Relaxed structures from a DFT study of Ni on Ru's site at the antiphase boundary on (112) in RuAl (Pm-3m)

They can include metastable forms and reference structures, such as a clean host or a free molecule. Learned potentials proposed many of the starting structures, and made any amorphous part.

A guest at one site (Al80NiRu79), relaxed in r2SCAN:
160
Lattice="8.4377 0 0 0 10.334 0 0 -1.3438 24.4593" pbc="T T T"
Al 2.109 1.101 0.576
Al 6.328 1.101 0.576
Ru 2.11 3.685 0.578
Ru 6.327 3.685 0.578
Al 2.109 6.268 0.575
Al 6.329 6.268 0.575
Ru 2.109 8.852 0.577
Ru 6.328 8.852 0.577
Ru 0 1.962 1.797
Ru 4.219 1.961 1.795
Al 0 4.546 1.79
Al 4.219 4.545 1.793
Ru 0 7.13 1.795
Ru 4.219 7.129 1.794
Al 0 9.713 1.793
Al 4.219 9.712 1.791
Ru 2.11 0.238 3.015
Ru 6.328 0.238 3.015
Al 2.11 2.821 3.015
Al 6.328 2.821 3.015
Ru 2.109 5.404 3.013
Ru 6.328 5.404 3.013
Al 2.109 7.988 3.014
Al 6.329 7.988 3.014
Al 0 1.102 4.233
Al 4.219 1.103 4.232
Ru 0 3.685 4.228
Ru 4.219 3.684 4.232
Al 0 6.27 4.23
Al 4.219 6.27 4.227
Ru 0 8.851 4.232
Ru 4.219 8.852 4.23
Ru 2.111 1.968 5.453
Ru 6.327 1.968 5.453
Al 2.109 4.551 5.453
Al 6.329 4.551 5.453
Ru 2.109 7.135 5.45
Ru 6.329 7.135 5.45
Al 2.109 9.719 5.453
Al 6.329 9.719 5.453
Ru 0 0.246 6.662
Ru 4.219 0.253 6.666
Al 0 2.832 6.668
Al 4.219 2.83 6.683
Ru 0 5.418 6.663
Ru 4.219 5.421 6.654
Al 0 7.992 6.685
Al 4.219 7.998 6.675
Al 2.117 1.091 7.906
Al 6.32 1.091 7.906
Ru 2.106 3.686 7.887
Ru 6.331 3.686 7.887
Al 2.107 6.257 7.899
Al 6.33 6.257 7.899
Ru 2.108 8.852 7.883
Ru 6.329 8.852 7.883
Al 4.219 4.553 9.047
Ru 0 1.947 9.112
Ru 4.219 1.974 9.147
Al 0 4.542 9.065
Ru 4.219 7.129 9.123
Al 0 9.706 9.068
Al 4.219 9.723 9.065
Ru 0 7.109 9.153
Al 2.068 2.742 10.275
Al 6.37 2.742 10.275
Al 2.111 7.907 10.258
Al 6.326 7.907 10.258
Ru 2.104 0.166 10.462
Ru 6.334 0.166 10.462
Ru 2.119 5.312 10.455
Ru 6.318 5.312 10.455
Al 4.219 6.249 11.448
Al 0 1.111 11.459
Al 4.219 1.075 11.457
Ni 0 3.677 11.451
Ru 4.219 3.663 11.533
Al 0 6.174 11.485
Ru 0 8.831 11.562
Ru 4.219 8.837 11.554
Ru 2.094 4.096 12.818
Ru 6.344 4.096 12.818
Ru 2.106 9.227 12.838
Ru 6.331 9.227 12.838
Al 2.114 1.498 12.932
Al 6.323 1.498 12.932
Al 2.111 6.662 12.947
Al 6.327 6.662 12.947
Ru 0 2.44 13.871
Ru 4.219 2.424 13.926
Ru 0 7.581 13.945
Ru 4.219 7.586 13.944
Al 0 -0.157 14.131
Al 4.219 -0.161 14.134
Al 0 4.999 14.146
Al 4.219 4.996 14.119
Ru 2.109 0.625 15.256
Ru 6.329 0.625 15.256
Al 2.105 3.205 15.318
Al 6.332 3.205 15.318
Ru 2.115 5.792 15.276
Ru 6.323 5.792 15.276
Al 2.107 8.369 15.335
Al 6.331 8.369 15.335
Al 0 1.504 16.465
Al 4.219 1.496 16.487
Ru 0 4.067 16.517
Ru 4.219 4.065 16.51
Al 0 6.662 16.49
Al 4.219 6.661 16.494
Ru 0 9.241 16.514
Ru 4.219 9.235 16.512
Al 2.111 -0.242 17.715
Al 6.327 -0.242 17.715
Ru 2.107 2.334 17.724
Ru 6.331 2.334 17.724
Al 2.111 4.922 17.72
Al 6.326 4.922 17.72
Ru 2.109 7.502 17.733
Ru 6.329 7.502 17.733
Ru 0 0.62 18.935
Ru 4.219 0.618 18.941
Al 0 3.2 18.944
Al 4.219 3.199 18.939
Ru 0 5.785 18.941
Ru 4.219 5.784 18.943
Al 0 8.369 18.942
Al 4.219 8.368 18.942
Ru 2.11 -1.097 20.162
Ru 6.328 -1.097 20.162
Al 2.109 1.483 20.16
Al 6.329 1.483 20.16
Ru 2.111 4.067 20.163
Ru 6.327 4.067 20.163
Al 2.109 6.65 20.163
Al 6.329 6.65 20.163
Al 0 -0.234 21.376
Al 4.219 -0.235 21.378
Ru 0 2.347 21.38
Ru 4.219 2.347 21.378
Al 0 4.931 21.378
Al 4.219 4.931 21.38
Ru 0 7.515 21.378
Ru 4.219 7.515 21.379
Ru 2.109 0.624 22.597
Ru 6.329 0.624 22.597
Al 2.11 3.207 22.601
Al 6.328 3.207 22.601
Ru 2.109 5.791 22.598
Ru 6.329 5.791 22.598
Al 2.109 8.374 22.6
Al 6.328 8.374 22.6
Ru 0 -1.098 23.814
Ru 4.219 -1.099 23.815
Al 0 1.485 23.819
Al 4.219 1.485 23.817
Ru 0 4.068 23.814
Ru 4.219 4.068 23.816
Al 0 6.652 23.817
Al 4.219 6.651 23.817

A guest at one site (Al80NiRu79), relaxed in r2SCAN:
160
Lattice="8.4377 0 0 0 10.334 0 0 -1.3438 24.4593" pbc="T T T"
Al 2.109 1.098 0.577
Al 6.328 1.099 0.574
Ru 2.109 3.684 0.575
Ru 6.328 3.683 0.579
Al 2.109 6.267 0.576
Al 6.328 6.266 0.577
Ru 2.109 8.849 0.579
Ru 6.328 8.849 0.578
Ru 4.22 1.961 1.794
Ru 8.437 1.961 1.794
Al 0.001 4.545 1.792
Al 4.218 4.545 1.792
Ru -0.001 7.127 1.796
Ru 4.22 7.127 1.796
Al 0.001 9.711 1.791
Al 4.218 9.711 1.791
Ru 2.109 0.236 3.014
Ru 6.328 0.236 3.009
Al 2.109 2.821 3.006
Al 6.328 2.819 3.014
Ru 2.109 5.405 3.014
Ru 6.328 5.403 3.015
Al 2.109 7.986 3.014
Al 6.328 7.987 3.014
Al 4.221 1.1 4.228
Al 8.435 1.1 4.228
Ru 0 3.682 4.228
Ru 4.219 3.682 4.228
Al 0.001 6.268 4.232
Al 4.218 6.268 4.232
Ru 0 8.85 4.228
Ru 4.219 8.85 4.228
Ru 2.109 1.971 5.436
Ru 6.328 1.968 5.449
Ru 6.328 7.133 5.45
Al 6.328 9.72 5.445
Al 6.328 4.548 5.456
Al 2.109 4.554 5.452
Ru 2.109 7.134 5.45
Al 2.109 9.718 5.453
Ru 0.001 0.25 6.662
Ru 4.218 0.25 6.662
Al 0.001 2.825 6.675
Al 4.217 2.825 6.675
Ru 4.221 5.412 6.664
Ru 8.435 5.412 6.664
Al 0.006 7.991 6.672
Al 4.213 7.991 6.672
Al 2.109 1.094 7.869
Al 6.328 1.08 7.901
Ru 2.109 3.679 7.88
Ru 6.328 3.67 7.889
Al 6.328 6.246 7.903
Al 2.109 6.255 7.899
Ru 6.328 8.841 7.866
Ru 2.109 8.86 7.898
Al 4.238 9.705 9.042
Al 8.419 9.705 9.042
Ru 0.02 1.938 9.141
Ru 4.198 1.938 9.141
Al 0 4.545 9.063
Al 4.219 4.545 9.063
Ru 0.001 7.128 9.13
Ru 4.218 7.128 9.13
Al 6.328 2.731 10.256
Al 2.109 2.767 10.253
Al 2.109 7.92 10.254
Al 6.328 7.907 10.251
Ni 2.109 0.163 10.37
Ru 6.328 0.161 10.465
Ru 2.109 5.337 10.455
Ru 6.328 5.322 10.466
Al 0.041 1.072 11.456
Al 4.178 1.072 11.456
Al 0.005 6.257 11.455
Al 4.214 6.257 11.455
Ru 0.015 8.876 11.522
Ru 4.204 8.876 11.522
Ru 0.002 3.665 11.556
Ru 4.217 3.665 11.556
Ru 2.109 4.079 12.843
Ru 6.328 4.056 12.841
Ru 6.328 9.217 12.826
Ru 2.109 9.321 12.785
Al 6.328 1.477 12.923
Al 6.328 6.642 12.94
Al 2.109 6.684 12.932
Al 2.109 1.534 13.006
Ru 4.225 2.422 13.946
Ru 8.431 2.422 13.946
Ru 0.003 7.598 13.916
Ru 4.216 7.598 13.916
Al 0.001 -0.158 14.137
Al 4.218 -0.158 14.137
Al 4.22 5.01 14.137
Al 8.437 5.01 14.137
Ru 2.109 0.628 15.288
Ru 6.328 0.619 15.259
Al 2.109 3.208 15.342
Al 6.328 3.2 15.339
Ru 2.109 5.798 15.257
Ru 6.328 5.791 15.263
Al 2.109 8.382 15.304
Al 6.328 8.366 15.33
Al 4.223 1.494 16.498
Al 8.433 1.494 16.498
Ru 0 4.069 16.516
Ru 4.219 4.069 16.516
Al 0 6.664 16.487
Al 4.218 6.664 16.487
Ru 0.001 9.23 16.513
Ru 4.218 9.23 16.513
Al 2.109 -0.245 17.727
Al 6.328 -0.246 17.716
Ru 2.109 2.335 17.737
Ru 6.328 2.333 17.737
Al 2.109 4.926 17.718
Al 6.328 4.923 17.72
Ru 2.109 7.503 17.723
Ru 6.328 7.499 17.732
Ru 4.221 0.615 18.945
Ru 8.436 0.615 18.945
Al 0 3.199 18.944
Al 4.218 3.199 18.944
Ru 0 5.784 18.943
Ru 4.219 5.784 18.943
Al 0.001 8.365 18.943
Al 4.218 8.365 18.943
Ru 2.109 -1.101 20.167
Ru 6.328 -1.101 20.164
Al 2.109 1.481 20.165
Al 6.328 1.482 20.166
Ru 2.109 4.069 20.164
Ru 6.328 4.068 20.164
Al 6.328 6.649 20.164
Al 2.109 6.651 20.159
Al 0 -0.237 21.381
Al 4.219 -0.237 21.381
Ru 0 2.347 21.38
Ru 4.219 2.347 21.38
Al -0.001 4.93 21.379
Al 4.219 4.93 21.379
Ru 0 7.513 21.381
Ru 4.218 7.513 21.381
Ru 2.109 0.622 22.599
Ru 6.328 0.622 22.599
Al 2.109 3.206 22.6
Al 6.328 3.205 22.602
Ru 2.109 5.789 22.597
Ru 6.328 5.789 22.599
Al 2.109 8.372 22.604
Al 6.328 8.373 22.601
Ru 0 -1.101 23.816
Ru 4.219 -1.101 23.816
Al -0.001 1.483 23.817
Al 4.22 1.483 23.817
Ru 0 4.067 23.816
Ru 4.219 4.067 23.816
Al 0.001 6.65 23.818
Al 4.218 6.65 23.818

A guest at one site (Al80NiRu79), relaxed in r2SCAN:
160
Lattice="8.4377 0 0 0 10.334 0 0 -1.3438 24.4593" pbc="T T T"
Al 2.109 1.1 0.576
Al 6.329 1.1 0.576
Ru 2.11 3.684 0.579
Ru 6.327 3.684 0.579
Al 2.109 6.268 0.577
Al 6.329 6.268 0.577
Ru 2.11 8.851 0.58
Ru 6.328 8.851 0.58
Ru 0 1.963 1.797
Ru 4.219 1.964 1.793
Al 0 4.549 1.788
Al 4.219 4.546 1.794
Ru 0 7.132 1.799
Ru 4.219 7.129 1.8
Al 0 9.713 1.795
Al 4.219 9.714 1.793
Ru 2.11 0.241 3.013
Ru 6.328 0.241 3.013
Al 2.111 2.823 3.015
Al 6.327 2.823 3.015
Ru 2.11 5.407 3.015
Ru 6.328 5.407 3.015
Al 2.108 7.991 3.019
Al 6.33 7.991 3.019
Al 0 1.109 4.236
Al 4.219 1.109 4.226
Ru 0 3.694 4.219
Ru 4.219 3.688 4.23
Al 0 6.279 4.236
Al 4.219 6.27 4.241
Ru 0 8.86 4.234
Ru 4.219 8.856 4.231
Ru 2.11 1.973 5.451
Ru 6.327 1.973 5.451
Al 2.11 4.555 5.457
Al 6.328 4.555 5.457
Ru 2.111 7.138 5.454
Ru 6.326 7.138 5.454
Al 2.102 9.724 5.453
Al 6.336 9.724 5.453
Ru 4.219 0.249 6.647
Al 0 2.841 6.646
Ru 0 0.283 6.69
Al 4.219 2.829 6.679
Ru 0 5.418 6.667
Ru 4.219 5.407 6.673
Al 0 8.004 6.674
Al 4.219 7.992 6.676
Al 2.125 1.088 7.887
Al 6.313 1.088 7.887
Ru 2.08 3.663 7.897
Ru 6.358 3.663 7.897
Al 2.11 6.256 7.9
Al 6.328 6.256 7.9
Ru 2.106 8.861 7.883
Ru 6.332 8.861 7.883
Al 4.219 9.723 9.044
Ni 0 1.956 9.1
Ru 4.219 1.965 9.13
Al 4.219 4.549 9.059
Al 0 4.567 9.062
Ru 0 7.133 9.13
Ru 4.219 7.132 9.127
Al 0 9.71 9.052
Al 2.1 2.744 10.254
Al 6.338 2.744 10.254
Al 2.112 7.914 10.255
Al 6.325 7.914 10.255
Ru 2.09 0.191 10.431
Ru 6.348 0.191 10.431
Ru 2.106 5.327 10.459
Ru 6.331 5.327 10.459
Al 0 1.102 11.437
Al 4.219 6.28 11.449
Al 4.219 1.108 11.453
Ru 0 3.651 11.514
Al 0 6.259 11.456
Ru 0 8.858 11.544
Ru 4.219 8.883 11.539
Ru 4.219 3.698 11.555
Ru 2.106 4.067 12.836
Ru 6.332 4.067 12.836
Ru 2.108 9.237 12.826
Ru 6.33 9.237 12.826
Al 2.103 1.489 12.937
Al 6.335 1.489 12.937
Al 2.11 6.653 12.937
Al 6.328 6.653 12.937
Ru 0 2.418 13.933
Ru 4.219 2.415 13.926
Ru 0 7.58 13.924
Ru 4.219 7.587 13.921
Al 0 -0.166 14.135
Al 4.219 -0.163 14.134
Al 0 4.997 14.139
Al 4.219 5.003 14.135
Ru 2.11 0.617 15.262
Ru 6.328 0.617 15.262
Al 2.109 3.193 15.332
Al 6.328 3.193 15.332
Ru 2.11 5.783 15.262
Ru 6.328 5.783 15.262
Al 2.109 8.362 15.326
Al 6.328 8.362 15.326
Al 0 1.487 16.491
Al 4.219 1.487 16.491
Ru 0 4.059 16.516
Ru 4.219 4.059 16.514
Al 0 6.655 16.49
Al 4.219 6.655 16.489
Ru 0 9.225 16.512
Ru 4.219 9.225 16.512
Al 2.109 -0.25 17.717
Al 6.328 -0.25 17.717
Ru 2.11 2.327 17.733
Ru 6.328 2.327 17.733
Al 2.11 4.917 17.718
Al 6.328 4.917 17.718
Ru 2.11 7.494 17.729
Ru 6.328 7.494 17.729
Ru 0 0.611 18.943
Ru 4.219 0.611 18.944
Al 0 3.194 18.944
Al 4.219 3.194 18.943
Ru 0 5.779 18.944
Ru 4.219 5.778 18.943
Al 0 8.361 18.942
Al 4.219 8.361 18.942
Ru 2.109 -1.103 20.164
Ru 6.328 -1.103 20.164
Al 2.109 1.478 20.164
Al 6.329 1.478 20.164
Ru 2.11 4.064 20.164
Ru 6.328 4.064 20.164
Al 2.11 6.646 20.163
Al 6.328 6.646 20.163
Al 0 -0.239 21.38
Al 4.219 -0.239 21.38
Ru 0 2.344 21.381
Ru 4.219 2.344 21.38
Al 0 4.928 21.38
Al 4.219 4.928 21.38
Ru 0 7.511 21.38
Ru 4.219 7.511 21.381
Ru 2.109 0.621 22.599
Ru 6.329 0.621 22.599
Al 2.11 3.204 22.602
Al 6.328 3.204 22.602
Ru 2.109 5.788 22.599
Ru 6.328 5.788 22.599
Al 2.109 8.371 22.602
Al 6.328 8.371 22.602
Ru 0 -1.101 23.817
Ru 4.219 -1.102 23.817
Al 0 1.482 23.819
Al 4.219 1.483 23.817
Ru 0 4.066 23.816
Ru 4.219 4.066 23.817
Al 0 6.65 23.819
Al 4.219 6.649 23.82

A guest at one site (Al80NiRu79), relaxed in r2SCAN:
160
Lattice="8.4377 0 0 0 10.334 0 0 -1.3438 24.4593" pbc="T T T"
Al 2.115 1.1 0.575
Al 6.323 1.1 0.575
Ru 2.084 3.665 0.592
Ru 6.353 3.665 0.592
Al 2.111 6.262 0.573
Al 6.327 6.262 0.573
Ru 2.108 8.853 0.579
Ru 6.329 8.853 0.579
Ni 0 1.963 1.791
Ru 4.219 1.962 1.793
Al 0 4.549 1.79
Al 4.219 4.541 1.785
Ru 0 7.13 1.793
Ru 4.219 7.13 1.792
Al 0 9.712 1.79
Al 4.219 9.719 1.794
Ru 2.085 0.259 2.995
Ru 6.352 0.259 2.995
Al 2.114 2.823 3.01
Al 6.324 2.823 3.01
Ru 2.109 5.405 3.007
Ru 6.329 5.405 3.007
Al 2.111 7.995 3.011
Al 6.327 7.995 3.011
Al 0 1.104 4.227
Al 4.219 1.104 4.218
Ru 0 3.668 4.196
Ru 4.219 3.692 4.228
Al 0 6.268 4.224
Al 4.219 6.278 4.222
Ru 0 8.856 4.221
Ru 4.219 8.859 4.222
Ru 2.109 1.972 5.438
Ru 6.329 1.972 5.438
Al 2.102 4.555 5.44
Al 6.336 4.555 5.44
Ru 2.111 7.14 5.443
Ru 6.326 7.14 5.443
Al 2.11 9.726 5.436
Al 6.328 9.726 5.436
Ru 0 0.254 6.656
Ru 4.219 0.256 6.653
Al 0 2.834 6.66
Al 4.219 2.831 6.668
Ru 0 5.422 6.653
Ru 4.219 5.421 6.651
Al 0 7.998 6.665
Al 4.219 8.002 6.664
Al 2.111 1.1 7.892
Al 6.327 1.1 7.892
Ru 2.11 3.694 7.87
Ru 6.328 3.694 7.87
Al 2.109 6.265 7.893
Al 6.329 6.265 7.893
Ru 2.109 8.862 7.868
Ru 6.328 8.862 7.868
Ru 0 1.969 9.12
Ru 4.219 1.97 9.124
Al 0 4.558 9.053
Al 4.219 4.559 9.054
Ru 0 7.135 9.119
Ru 4.219 7.137 9.12
Al 0 9.724 9.057
Al 4.219 9.727 9.054
Al 2.109 2.752 10.248
Al 6.329 2.752 10.248
Al 2.109 7.919 10.247
Al 6.329 7.919 10.247
Ru 2.109 0.17 10.455
Ru 6.328 0.17 10.455
Ru 2.11 5.337 10.455
Ru 6.328 5.337 10.455
Al 0 1.102 11.449
Al 0 6.27 11.448
Al 4.219 6.269 11.449
Al 4.219 1.101 11.451
Ru 0 3.69 11.552
Ru 4.219 3.69 11.552
Ru 0 8.856 11.553
Ru 4.219 8.856 11.552
Ru 2.109 4.063 12.836
Ru 6.328 4.063 12.836
Ru 2.11 9.23 12.836
Ru 6.328 9.23 12.836
Al 2.109 1.483 12.94
Al 6.329 1.483 12.94
Al 2.109 6.651 12.94
Al 6.328 6.651 12.94
Ru 0 2.414 13.934
Ru 4.219 2.415 13.933
Ru 0 7.581 13.935
Ru 4.219 7.582 13.934
Al 0 -0.168 14.14
Al 4.219 -0.167 14.141
Al 0 5 14.14
Al 4.219 5 14.141
Ru 2.109 0.614 15.268
Ru 6.329 0.614 15.268
Al 2.11 3.192 15.335
Al 6.328 3.192 15.335
Ru 2.109 5.781 15.267
Ru 6.329 5.781 15.267
Al 2.109 8.359 15.335
Al 6.329 8.359 15.335
Al 0 1.484 16.497
Al 4.219 1.486 16.494
Ru 0 4.057 16.519
Ru 4.219 4.057 16.519
Al 0 6.652 16.496
Al 4.219 6.652 16.496
Ru 0 9.223 16.519
Ru 4.219 9.223 16.52
Al 2.109 -0.252 17.722
Al 6.329 -0.252 17.722
Ru 2.11 2.325 17.737
Ru 6.328 2.325 17.737
Al 2.109 4.915 17.723
Al 6.328 4.915 17.723
Ru 2.11 7.493 17.737
Ru 6.328 7.493 17.737
Ru 0 0.609 18.95
Ru 4.219 0.61 18.947
Al 0 3.193 18.945
Al 4.219 3.193 18.947
Ru 0 5.777 18.95
Ru 4.219 5.777 18.949
Al 0 8.359 18.948
Al 4.219 8.36 18.947
Ru 2.11 -1.104 20.168
Ru 6.328 -1.104 20.168
Al 2.11 1.476 20.17
Al 6.328 1.476 20.17
Ru 2.11 4.061 20.17
Ru 6.328 4.061 20.17
Al 2.108 6.645 20.168
Al 6.329 6.645 20.168
Al 0 -0.239 21.391
Al 4.219 -0.236 21.384
Ru 0 2.347 21.38
Ru 4.219 2.345 21.384
Al 0 4.931 21.386
Al 4.219 4.928 21.388
Ru 0 7.513 21.384
Ru 4.219 7.514 21.385
Ru 2.109 0.621 22.606
Ru 6.329 0.621 22.606
Al 2.109 3.203 22.612
Al 6.328 3.203 22.612
Ru 2.111 5.788 22.601
Ru 6.327 5.788 22.601
Al 2.103 8.373 22.607
Al 6.335 8.373 22.607
Ru 0 -1.081 23.845
Ru 4.219 -1.105 23.813
Al 0 1.484 23.814
Al 4.219 1.484 23.826
Ru 0 4.064 23.82
Ru 4.219 4.061 23.819
Al 4.219 6.645 23.82
Al 0 6.654 23.818

A guest at one site (Al80NiRu79), relaxed in r2SCAN:
160
Lattice="8.4377 0 0 0 10.334 0 0 -1.3438 24.4593" pbc="T T T"
Al 2.109 1.098 0.575
Al 6.328 1.106 0.579
Ni 2.109 3.685 0.575
Ru 6.328 3.684 0.576
Al 2.109 6.271 0.574
Al 6.328 6.261 0.569
Ru 2.109 8.851 0.576
Ru 6.328 8.851 0.576
Ru 0.025 1.981 1.778
Ru 4.194 1.981 1.778
Al 4.224 4.547 1.789
Al 8.433 4.547 1.789
Ru 0 7.127 1.789
Ru 4.219 7.127 1.789
Al 4.22 9.718 1.79
Al 8.437 9.718 1.79
Ru 2.109 0.241 3.006
Ru 6.328 0.245 3.006
Al 2.109 2.821 3.013
Al 6.328 2.821 3.002
Ru 2.109 5.387 2.98
Ru 6.328 5.411 3.012
Al 2.109 7.985 3.009
Al 6.328 7.995 3.008
Al 0 1.106 4.216
Al 4.219 1.106 4.216
Ru 0.001 3.686 4.218
Ru 4.218 3.686 4.218
Al 0.007 6.27 4.22
Al 4.212 6.27 4.22
Ru 4.22 8.854 4.223
Ru 8.436 8.854 4.223
Ru 2.109 1.969 5.447
Ru 6.328 1.971 5.443
Al 2.109 4.557 5.435
Al 6.328 4.554 5.443
Ru 2.109 7.138 5.442
Ru 6.328 7.137 5.442
Al 2.109 9.721 5.44
Al 6.328 9.723 5.438
Ru 0 0.259 6.652
Ru 4.219 0.259 6.652
Al -0.001 2.837 6.666
Al 4.22 2.837 6.666
Ru -0.001 5.425 6.653
Ru 4.219 5.425 6.653
Al 0.001 8.002 6.667
Al 4.218 8.002 6.667
Al 2.109 1.097 7.897
Al 6.328 1.099 7.895
Ru 2.109 3.695 7.868
Ru 6.328 3.694 7.871
Al 2.109 6.266 7.894
Al 6.328 6.265 7.895
Ru 2.109 8.86 7.869
Ru 6.328 8.862 7.869
Ru 0 1.971 9.122
Ru 4.219 1.971 9.122
Al 0 4.56 9.054
Al 4.218 4.56 9.054
Ru 0 7.138 9.122
Ru 4.219 7.138 9.122
Al 0 9.726 9.054
Al 4.219 9.726 9.054
Al 2.109 2.753 10.248
Al 6.328 2.752 10.249
Al 2.109 7.919 10.248
Al 6.328 7.919 10.248
Ru 2.109 0.17 10.455
Ru 6.328 0.17 10.455
Ru 2.109 5.338 10.455
Ru 6.328 5.337 10.455
Al 0 6.268 11.45
Al 4.219 6.268 11.45
Al 0 1.102 11.45
Al 4.219 1.102 11.45
Ru 0 3.69 11.553
Ru 4.219 3.69 11.553
Ru 0 8.857 11.553
Ru 4.219 8.857 11.553
Ru 2.109 4.062 12.837
Ru 6.328 4.062 12.837
Ru 2.109 9.229 12.837
Ru 6.328 9.229 12.837
Al 2.109 1.483 12.941
Al 6.328 1.483 12.94
Al 2.109 6.65 12.94
Al 6.328 6.65 12.94
Ru 0 2.414 13.935
Ru 4.219 2.414 13.935
Ru 0 7.581 13.934
Ru 4.219 7.581 13.934
Al 0 -0.167 14.141
Al 4.219 -0.167 14.141
Al 0 5 14.141
Al 4.219 5 14.141
Ru 2.109 0.614 15.269
Ru 6.328 0.613 15.268
Al 2.109 3.191 15.336
Al 6.328 3.191 15.335
Ru 2.109 5.782 15.268
Ru 6.328 5.78 15.268
Al 2.109 8.359 15.336
Al 6.328 8.358 15.336
Al 0 1.485 16.496
Al 4.219 1.485 16.496
Ru 0 4.056 16.52
Ru 4.219 4.056 16.52
Al 0 6.652 16.497
Al 4.219 6.652 16.497
Ru -0.001 9.224 16.519
Ru 4.219 9.224 16.519
Al 2.109 -0.253 17.723
Al 6.328 -0.251 17.722
Ru 2.109 2.325 17.739
Ru 6.328 2.326 17.737
Al 2.109 4.915 17.721
Al 6.328 4.915 17.722
Ru 2.109 7.493 17.739
Ru 6.328 7.492 17.739
Ru 0 0.61 18.948
Ru 4.219 0.61 18.948
Al 0 3.191 18.95
Al 4.219 3.191 18.95
Ru 0 5.776 18.95
Ru 4.219 5.776 18.95
Al 0.001 8.36 18.948
Al 4.218 8.36 18.948
Ru 2.109 -1.101 20.169
Ru 6.328 -1.1 20.169
Al 2.109 1.479 20.176
Al 6.328 1.481 20.168
Ru 2.109 4.067 20.164
Ru 6.328 4.065 20.168
Al 2.109 6.649 20.17
Al 6.328 6.646 20.172
Al 0.007 -0.237 21.386
Al 4.212 -0.237 21.386
Ru 0 2.345 21.388
Ru 4.219 2.345 21.388
Al 0 4.926 21.391
Al 4.219 4.926 21.391
Ru 4.22 7.511 21.383
Ru 8.436 7.511 21.383
Ru 2.109 0.641 22.629
Ru 6.328 0.616 22.596
Al 2.109 3.206 22.598
Al 6.328 3.205 22.611
Ru 2.109 5.786 22.603
Ru 6.328 5.783 22.602
Al 2.109 8.376 22.603
Al 6.328 8.366 22.604
Ru 0.001 -1.099 23.818
Ru 4.218 -1.099 23.818
Al 4.224 1.482 23.818
Al 8.433 1.482 23.818
Ru 0.025 4.046 23.83
Ru 4.194 4.046 23.83
Al 4.22 6.644 23.816
Al 8.437 6.644 23.816
